Relaxed structures from a DFT study of interstitial H near the interface of nitrided SiO2 on the polar faces of 4H-SiC

They can include metastable forms and reference structures, such as a clean host or a free molecule. Learned potentials proposed many of the starting structures, and made any amorphous part.

A periodic cell (C83H4N13O62Si122, charge -1), relaxed in HSE06:
284
Lattice="11.0972 0 0 -0.4268 11.089 0 -0.4669 -0.38 26.8402" pbc="T T T"
C 7.991 0.7 0.56
C 2.034 2.061 0.729
C 3.291 7.291 0.707
C 0.207 7.944 0.695
C 10.133 2.939 0.819
C 6.338 6.517 0.766
N 5.011 1.377 0.944
C 1.217 5.058 0.879
N 8.375 8.785 0.908
N 5.408 9.563 0.887
N 10.547 10.969 0.915
N 7.099 3.607 0.993
N 4.198 4.284 0.991
N 9.249 5.822 1.024
N 2.453 10.248 0.958
Si 9.733 1.132 1.331
Si 5.029 7.853 1.311
Si 10.048 9.286 1.319
Si 7.105 10.004 1.281
Si 1.58 0.322 1.382
Si 6.684 1.902 1.377
Si 3.765 2.589 1.388
Si 0.769 3.333 1.447
Si 2.949 5.515 1.446
Si 8.048 7.075 1.425
Si 1.994 8.549 1.353
Si 4.142 10.757 1.387
Si 8.778 4.136 1.459
Si 5.845 4.777 1.46
Si -0.159 6.248 1.486
C 9.684 1.134 3.223
C 4.996 7.772 3.215
C 1.995 8.495 3.24
C 10.127 9.238 3.222
C 7.129 10.029 3.199
C 1.58 0.379 3.262
C 6.714 1.855 3.26
C 3.716 2.591 3.273
C 0.749 3.335 3.306
C 8.834 4.087 3.318
C 5.859 4.828 3.318
C 2.886 5.563 3.307
C -0.118 6.286 3.327
C 7.979 7.055 3.291
C 4.145 10.733 3.262
Si 6.276 0.139 3.9
Si 3.292 0.868 3.906
Si 0.299 1.606 3.899
Si 8.411 2.351 3.911
Si 5.43 3.088 3.917
Si 2.456 3.828 3.93
Si 10.55 4.562 3.943
Si 7.559 5.328 3.941
Si 4.585 6.063 3.924
Si 1.591 6.784 3.921
Si 9.691 7.535 3.919
Si 6.702 8.298 3.879
Si 3.714 9.007 3.879
Si 0.724 9.738 3.89
Si 8.838 10.489 3.86
C 6.272 0.136 5.793
C 3.296 0.873 5.787
C 0.297 1.612 5.778
C 8.416 2.348 5.797
C 5.436 3.092 5.799
C 2.45 3.832 5.806
C 10.552 4.574 5.815
C 7.559 5.323 5.814
C 4.583 6.062 5.804
C 1.589 6.784 5.798
C 9.688 7.532 5.791
C 6.698 8.282 5.779
C 3.718 9.004 5.772
C 0.728 9.735 5.778
C 8.832 10.484 5.752
Si 1.584 0.38 6.395
Si 9.696 1.104 6.419
Si 6.71 1.856 6.43
Si 3.73 2.596 6.421
Si 0.735 3.336 6.421
Si 8.838 4.082 6.42
Si 5.854 4.822 6.432
Si 2.876 5.561 6.426
Si -0.124 6.313 6.436
Si 7.983 7.049 6.428
Si 4.997 7.785 6.428
Si 2.018 8.504 6.419
Si 10.106 9.256 6.407
Si 7.128 10.001 6.418
Si 4.134 10.726 6.439
C 1.595 0.416 8.24
C 9.71 1.086 8.29
C 6.707 1.858 8.316
C 3.742 2.605 8.296
C 0.737 3.351 8.298
C 8.833 4.09 8.288
C 5.851 4.819 8.317
C 2.885 5.553 8.3
C -0.123 6.344 8.304
C 7.98 7.038 8.317
C 5.004 7.774 8.315
C 2.051 8.471 8.278
C 10.063 9.249 8.263
C 7.113 9.996 8.308
C 4.108 10.717 8.327
Si 8.003 0.627 8.933
Si 4.99 1.348 8.94
Si 2.038 2.089 8.878
Si 10.097 2.823 8.865
Si 7.136 3.59 8.936
Si 4.148 4.322 8.949
Si 1.156 5.117 8.89
Si 9.288 5.816 8.932
Si 6.278 6.544 8.945
Si 3.298 7.272 8.945
Si 8.401 8.772 8.929
Si 5.401 9.504 8.946
Si 0.321 8.135 8.979
Si 2.322 10.203 8.984
Si -0.47 10.911 8.962
H 0.726 9.739 9.571
C 2.047 2.069 10.745
C 10.085 2.839 10.717
C 7.987 0.636 10.835
C 4.994 1.367 10.839
C 7.139 3.598 10.832
C 1.167 5.108 10.755
C 9.272 5.802 10.838
C 6.278 6.545 10.842
C 8.415 8.781 10.831
C -0.123 -0.08 10.87
C 4.15 4.328 10.859
C 3.283 7.269 10.861
C 0.276 8.002 10.893
C 5.416 9.485 10.851
C 2.443 10.234 10.899
Si 0.734 3.334 11.138
Si 9.704 1.152 11.442
Si 6.7 1.873 11.436
Si 8.867 4.067 11.432
Si 7.995 7.051 11.43
Si 7.122 10.001 11.449
Si 1.59 0.394 11.507
Si 3.704 2.599 11.457
Si 5.867 4.823 11.474
Si 2.846 5.543 11.485
Si -0.12 6.272 11.494
Si 4.986 7.753 11.488
Si 1.985 8.496 11.493
Si 10.121 9.284 11.481
Si 4.147 10.728 11.469
C 0.734 3.328 12.866
C 9.723 1.179 13.346
C 6.684 1.887 13.311
C 8.001 7.062 13.3
C 7.112 10.013 13.341
C 3.688 2.613 13.371
C 8.904 4.053 13.355
C 5.907 4.834 13.393
C 2.826 5.502 13.429
C 4.97 7.722 13.415
C 1.971 8.482 13.385
C 10.11 9.315 13.397
C 4.143 10.714 13.365
C 1.592 0.42 13.503
C -0.129 6.246 13.454
Si 6.258 0.164 13.944
Si 0.358 1.842 13.892
Si 8.406 2.364 13.925
Si 2.21 3.736 13.879
Si -0.372 4.38 13.893
Si 7.667 5.335 13.917
Si 3.687 8.983 13.931
Si 8.803 10.559 13.945
Si 3.336 0.89 14.006
Si 5.421 3.129 13.983
Si 4.553 5.963 14.049
Si 9.68 7.583 13.955
Si 6.702 8.267 13.963
Si 1.566 6.73 14.082
Si 0.719 9.745 14.067
C 0.735 3.301 15.18
H 6.716 8.26 15.445
O 7.96 5.458 15.535
O 3.641 0.977 15.633
O 8.384 2.203 15.568
O 3.493 8.935 15.558
O 8.548 10.747 15.583
N 6.302 0.419 15.691
O 4.553 5.679 15.695
N 9.512 7.777 15.673
N 5.374 3.109 15.75
N 0.74 9.428 15.819
N 1.631 6.794 15.868
Si 7.922 0.765 16.184
Si 5.059 1.472 16.285
H 0.72 3.275 16.268
Si 2.132 8.437 16.281
Si 8.993 6.322 16.426
Si 5.013 4.498 16.726
O 10.359 5.446 16.712
Si -0.612 8.774 16.694
Si 0.61 6.262 17.177
O 6.122 5.176 17.712
O 8.225 6.769 17.749
O 0.029 7.685 17.729
O 7.919 0.876 17.767
O 3.928 3.936 17.84
O 2.58 8.437 17.815
O 9.787 9.696 17.829
O 4.907 1.522 17.904
Si 6.88 6.346 18.518
O 1.155 5.662 18.611
Si 4 2.588 18.747
O 5.965 7.672 18.699
O 0.28 0.665 18.831
O 2.517 1.99 18.959
Si 10.016 10.479 19.214
Si 7.625 0.38 19.26
Si 2.464 8.86 19.348
O 6.032 10.337 19.31
O 2.068 10.426 19.384
Si 1.722 0.748 19.567
Si 5.535 8.84 19.733
O 9.001 -0.252 19.775
O 7.442 5.808 19.928
Si 0.68 6.384 20.022
O 3.945 8.78 19.976
O 7.413 1.72 20.135
O 10.141 6.211 20.125
O 1.43 7.843 20.087
O 4.616 2.786 20.221
O -0.377 9.833 20.565
Si 8.805 5.509 20.746
O 8.923 3.88 20.849
O 6.211 8.467 21.143
O 1.416 0.885 21.166
Si 7.914 2.7 21.33
O 1.186 5.675 21.395
Si 5.126 2.609 21.739
Si 0.209 10.699 21.829
O 6.544 3.381 21.884
O 5.445 1.075 22.17
O 8.567 6.105 22.219
O 7.621 10.412 22.16
O 8.637 1.834 22.494
Si 6.617 9.206 22.502
O 10.527 0.071 22.773
O 3.992 3.117 22.753
O 1.262 9.937 22.797
Si 8.97 0.333 23.006
Si 1.289 5.782 22.999
O 5.339 9.819 23.266
O 7.347 8.146 23.428
Si 5.295 0.241 23.549
O 1.843 4.37 23.519
Si 7.735 6.595 23.492
O 2.331 6.922 23.459
O 6.402 5.699 23.685
O -0.095 6.107 23.752
O 3.735 0.218 23.876
Si 3.187 3.663 24.032
Si 2.038 10.37 24.16
O 8.617 0.014 24.568
O 4.582 7.318 24.663
O 6.149 0.872 24.79
O 4.196 4.686 24.77
Si 5.29 5.868 24.835
O 8.645 6.535 24.803
Si 2.99 7.528 24.795
O 2.562 9.06 24.919
O 1.517 0.148 25.126
O 2.644 2.545 25.065
Si 10.127 6.046 25.114
O -0.045 2.17 25.23
O 8.284 2.359 25.363
Si 7.608 0.863 25.532
O 9.976 4.468 25.481
Si 1.431 1.662 25.698
Si 9.74 2.911 25.848
O 2.554 6.723 26.138
O -0.295 7.139 26.138
O 6.097 5.884 26.222
H 0.792 4.683 26.631

A periodic cell (C83H4N13O62Si122, net moment 1 μB), relaxed in HSE06:
284
Lattice="11.0972 0 0 -0.4268 11.089 0 -0.4669 -0.38 26.8402" pbc="T T T"
C 7.991 0.7 0.56
C 2.033 2.061 0.73
C 3.289 7.291 0.705
C 0.206 7.944 0.694
C 10.132 2.939 0.819
C 6.338 6.517 0.765
N 5.008 1.376 0.948
C 1.216 5.059 0.884
N 8.375 8.786 0.91
N 5.407 9.566 0.891
N 10.546 10.969 0.919
N 7.097 3.608 0.994
N 4.196 4.284 0.996
N 9.249 5.823 1.03
N 2.452 10.248 0.963
Si 9.732 1.133 1.327
Si 5.028 7.854 1.304
Si 1.993 8.549 1.348
Si 10.047 9.287 1.314
Si 7.105 10.007 1.275
Si 1.579 0.323 1.377
Si 6.684 1.902 1.369
Si 3.762 2.588 1.384
Si 0.768 3.331 1.443
Si 2.947 5.516 1.444
Si 8.047 7.076 1.422
Si 4.141 10.757 1.385
Si 8.777 4.136 1.452
Si 5.844 4.777 1.455
Si -0.16 6.249 1.485
C 9.685 1.133 3.228
C 4.994 7.773 3.215
C 1.993 8.496 3.242
C 10.127 9.238 3.224
C 7.13 10.029 3.2
C 1.58 0.378 3.264
C 6.712 1.856 3.257
C 3.715 2.591 3.275
C 0.748 3.333 3.307
C 8.832 4.087 3.315
C 5.857 4.828 3.318
C 2.884 5.564 3.309
C -0.119 6.287 3.333
C 7.979 7.057 3.293
C 4.143 10.733 3.267
Si 6.278 0.14 3.89
Si 3.288 0.869 3.904
Si 0.301 1.604 3.896
Si 8.408 2.352 3.901
Si 5.428 3.089 3.91
Si 2.455 3.829 3.925
Si 10.549 4.56 3.934
Si 7.558 5.329 3.934
Si 4.585 6.063 3.918
Si 1.592 6.786 3.919
Si 9.69 7.538 3.916
Si 6.699 8.298 3.873
Si 3.71 9.005 3.876
Si 0.723 9.738 3.884
Si 8.839 10.486 3.857
C 6.278 0.138 5.788
C 3.291 0.873 5.794
C 0.301 1.606 5.784
C 8.412 2.351 5.79
C 5.434 3.093 5.796
C 2.449 3.834 5.805
C 10.55 4.567 5.809
C 7.558 5.325 5.812
C 4.581 6.063 5.802
C 1.589 6.79 5.806
C 9.688 7.536 5.8
C 6.696 8.283 5.778
C 3.712 9.003 5.78
C 0.728 9.735 5.779
C 8.837 10.479 5.76
Si 1.582 0.369 6.4
Si 9.69 1.11 6.394
Si 6.708 1.859 6.42
Si 3.729 2.599 6.415
Si 0.737 3.334 6.412
Si 8.834 4.084 6.41
Si 5.853 4.823 6.426
Si 2.877 5.563 6.42
Si -0.128 6.303 6.412
Si 7.979 7.05 6.423
Si 4.995 7.784 6.422
Si 2.009 8.512 6.425
Si 10.118 9.257 6.413
Si 7.13 9.998 6.41
Si 4.144 10.729 6.414
C 1.585 0.364 8.278
C 9.688 1.106 8.27
C 6.707 1.863 8.308
C 3.734 2.603 8.292
C 0.737 3.336 8.292
C 8.827 4.09 8.28
C 5.848 4.822 8.313
C 2.879 5.562 8.296
C -0.133 6.308 8.286
C 7.982 7.046 8.314
C 4.994 7.778 8.312
C 2.007 8.51 8.321
C 10.12 9.261 8.305
C 7.128 9.995 8.303
C 4.144 10.728 8.307
Si -0.118 -0.103 8.927
Si 7.987 0.63 8.933
Si 4.998 1.367 8.938
Si 2.036 2.078 8.887
Si 10.092 2.838 8.864
Si 7.131 3.594 8.936
Si 4.145 4.327 8.949
Si 1.164 5.096 8.889
Si 9.268 5.805 8.932
Si 6.273 6.547 8.945
Si 0.292 8.02 8.946
Si 8.413 8.773 8.94
Si 5.422 9.496 8.946
Si 2.434 10.236 8.945
Si 3.29 7.279 8.956
C 2.046 2.068 10.746
C 10.083 2.839 10.711
C 1.166 5.107 10.749
C -0.124 -0.083 10.823
C 7.986 0.636 10.829
C 4.993 1.368 10.832
C 7.138 3.599 10.828
C 9.271 5.802 10.832
C 6.276 6.546 10.839
C 0.277 8.006 10.848
C 8.413 8.78 10.832
C 5.416 9.484 10.845
C 2.444 10.232 10.847
C 4.148 4.328 10.856
C 3.284 7.266 10.861
Si 0.732 3.334 11.14
Si 9.704 1.151 11.433
Si 6.699 1.876 11.438
Si 8.865 4.066 11.434
Si 7.991 7.05 11.434
Si 1.587 0.388 11.503
Si 3.704 2.6 11.46
Si 5.865 4.823 11.477
Si 2.845 5.54 11.489
Si -0.121 6.273 11.486
Si 4.987 7.752 11.492
Si 1.987 8.493 11.483
Si 10.121 9.285 11.475
Si 7.12 10.002 11.452
Si 4.147 10.729 11.46
H 0.756 9.786 12.18
C 0.732 3.331 12.864
C 9.725 1.174 13.331
C 6.682 1.888 13.306
C 7.998 7.06 13.298
C 7.105 10.013 13.337
C 3.688 2.616 13.368
C 8.902 4.052 13.351
C 5.906 4.834 13.391
C 2.825 5.5 13.425
C -0.13 6.253 13.439
C 4.97 7.722 13.413
C 1.977 8.47 13.384
C 10.094 9.313 13.401
C 4.134 10.714 13.351
C 1.591 0.435 13.517
Si 6.253 0.166 13.942
Si 0.354 1.849 13.893
Si 8.405 2.361 13.92
Si 2.209 3.736 13.88
Si -0.375 4.385 13.891
Si 7.665 5.333 13.92
Si 3.688 8.982 13.932
Si 8.795 10.56 13.945
Si 3.337 0.895 14.007
Si 5.421 3.131 13.987
Si 9.674 7.58 13.959
Si 6.7 8.267 13.965
Si 4.552 5.961 14.052
Si 1.565 6.724 14.087
Si 0.716 9.745 14.08
C 0.73 3.309 15.178
H 6.716 8.265 15.445
O 7.963 5.455 15.532
O 3.645 0.976 15.629
O 8.387 2.197 15.559
O 3.486 8.939 15.554
O 8.545 10.747 15.578
N 6.3 0.419 15.684
N 5.375 3.11 15.748
O 4.549 5.675 15.692
N 9.511 7.773 15.672
N 0.739 9.422 15.823
N 1.629 6.789 15.864
Si 7.919 0.764 16.186
Si 5.059 1.474 16.288
H 0.714 3.282 16.265
Si 2.132 8.43 16.288
Si 8.992 6.319 16.431
Si 5.013 4.498 16.732
O 10.36 5.442 16.703
Si -0.615 8.771 16.701
Si 0.609 6.254 17.182
O 6.123 5.179 17.708
O 8.223 6.769 17.748
O 0.029 7.679 17.727
O 7.912 0.876 17.765
O 3.926 3.932 17.837
O 2.588 8.416 17.816
O 9.785 9.695 17.828
O 4.909 1.523 17.904
Si 6.879 6.348 18.523
O 1.154 5.655 18.611
O 5.963 7.673 18.699
O 0.274 0.665 18.834
Si 3.997 2.586 18.75
O 2.516 1.982 18.949
Si 10.013 10.477 19.218
Si 7.619 0.379 19.262
Si 2.463 8.853 19.348
O 6.025 10.338 19.306
O 2.059 10.416 19.36
Si 1.721 0.74 19.561
Si 5.532 8.841 19.735
O 8.994 -0.259 19.771
O 7.443 5.806 19.929
Si 0.681 6.377 20.026
O 3.943 8.781 19.979
O 7.412 1.719 20.135
O 10.142 6.205 20.124
O 1.428 7.837 20.085
O 4.61 2.784 20.223
O -0.379 9.831 20.567
Si 8.805 5.506 20.749
O 8.922 3.878 20.851
O 6.213 8.469 21.143
O 1.431 0.872 21.163
Si 7.911 2.7 21.332
O 1.189 5.669 21.398
Si 5.123 2.61 21.741
Si 0.212 10.696 21.829
O 6.541 3.381 21.883
O 5.441 1.076 22.173
O 8.567 6.106 22.221
O 7.627 10.409 22.164
O 8.631 1.834 22.498
Si 6.618 9.206 22.503
O 10.532 0.082 22.771
O 3.99 3.121 22.756
O 1.259 9.932 22.803
Si 8.973 0.334 23.004
Si 1.292 5.779 23.001
O 5.34 9.819 23.266
O 7.342 8.144 23.432
Si 5.292 0.239 23.549
O 1.839 4.368 23.53
Si 7.733 6.594 23.492
O 2.337 6.917 23.461
O 6.401 5.697 23.688
O -0.093 6.111 23.753
O 3.733 0.214 23.884
Si 3.187 3.663 24.035
Si 2.037 10.365 24.163
O 8.623 0.018 24.57
O 4.583 7.317 24.683
O 6.147 0.869 24.793
O 4.196 4.684 24.78
Si 5.291 5.865 24.837
O 8.643 6.533 24.805
Si 2.989 7.525 24.797
O 2.558 9.056 24.928
O 1.517 0.143 25.134
O 2.647 2.544 25.071
Si 10.127 6.048 25.11
O -0.046 2.169 25.232
O 8.281 2.363 25.368
Si 7.608 0.864 25.524
O 9.979 4.471 25.489
Si 1.431 1.66 25.693
Si 9.74 2.912 25.843
O 2.545 6.719 26.141
O -0.297 7.139 26.142
O 6.103 5.877 26.225
H 0.789 4.685 26.635
